Relaxed crystal structures

Li2ScCd (Fm-3m), relaxed in r2SCAN:
{"group": "Fm-3m", "cell": {"a": 6.638}, "sites": [["Sc", "4a", 0, 0, 0], ["Li", "8c", 0.25, 0.25, 0.25], ["Cd", "4b", 0.5, 0.5, 0.5]]}

Li2BeB (R3m), relaxed in r2SCAN:
{"group": "R3m", "cell": {"a": 3.445, "c": 12.482}, "sites": [["Li", "3a", 0, 0, 0.093], ["Li", "3a", 0, 0, 0.8868], ["Be", "3a", 0, 0, 0.3265], ["B", "3a", 0, 0, 0.6577]]}

Li2HgIn (Fm-3m), relaxed in r2SCAN:
{"group": "Fm-3m", "cell": {"a": 6.635}, "sites": [["In", "4a", 0, 0, 0], ["Li", "8c", 0.25, 0.25, 0.25], ["Hg", "4b", 0.5, 0.5, 0.5]]}

Li2SrTl (Fm-3m), relaxed in PBE:
{"group": "Fm-3m", "cell": {"a": 7.379}, "sites": [["Sr", "4a", 0, 0, 0], ["Li", "8c", 0.25, 0.25, 0.25], ["Tl", "4b", 0.5, 0.5, 0.5]]}

Li2YbTl (Fm-3m), relaxed in r2SCAN:
{"group": "Fm-3m", "cell": {"a": 6.929}, "sites": [["Yb", "4a", 0, 0, 0], ["Li", "8c", 0.25, 0.25, 0.25], ["Tl", "4b", 0.5, 0.5, 0.5]]}

Li2SrTl (Fm-3m), relaxed in r2SCAN:
{"group": "Fm-3m", "cell": {"a": 7.32}, "sites": [["Sr", "4a", 0, 0, 0], ["Li", "8c", 0.25, 0.25, 0.25], ["Tl", "4b", 0.5, 0.5, 0.5]]}

Li2YbIn (Fm-3m), relaxed in r2SCAN:
{"group": "Fm-3m", "cell": {"a": 6.953}, "sites": [["Yb", "4a", 0, 0, 0], ["Li", "8c", 0.25, 0.25, 0.25], ["In", "4b", 0.5, 0.5, 0.5]]}

Li2YbIn (Fm-3m), relaxed in PBE:
{"group": "Fm-3m", "cell": {"a": 7.007}, "sites": [["Yb", "4a", 0, 0, 0], ["Li", "8c", 0.25, 0.25, 0.25], ["In", "4b", 0.5, 0.5, 0.5]]}

Li2AgPb (Fm-3m), relaxed in PBE:
{"group": "Fm-3m", "cell": {"a": 6.67}, "sites": [["Ag", "4a", 0, 0, 0], ["Li", "8c", 0.25, 0.25, 0.25], ["Pb", "4b", 0.5, 0.5, 0.5]]}

Li2AgGe (Fm-3m), relaxed in PBE:
{"group": "Fm-3m", "cell": {"a": 6.261}, "sites": [["Ag", "4a", 0, 0, 0], ["Li", "8c", 0.25, 0.25, 0.25], ["Ge", "4b", 0.5, 0.5, 0.5]]}

Li2CdTl (Fm-3m), relaxed in r2SCAN:
{"group": "Fm-3m", "cell": {"a": 6.724}, "sites": [["Cd", "4a", 0, 0, 0], ["Li", "8c", 0.25, 0.25, 0.25], ["Tl", "4b", 0.5, 0.5, 0.5]]}

Li2AgPb (Fm-3m), relaxed in r2SCAN:
{"group": "Fm-3m", "cell": {"a": 6.603}, "sites": [["Ag", "4a", 0, 0, 0], ["Li", "8c", 0.25, 0.25, 0.25], ["Pb", "4b", 0.5, 0.5, 0.5]]}
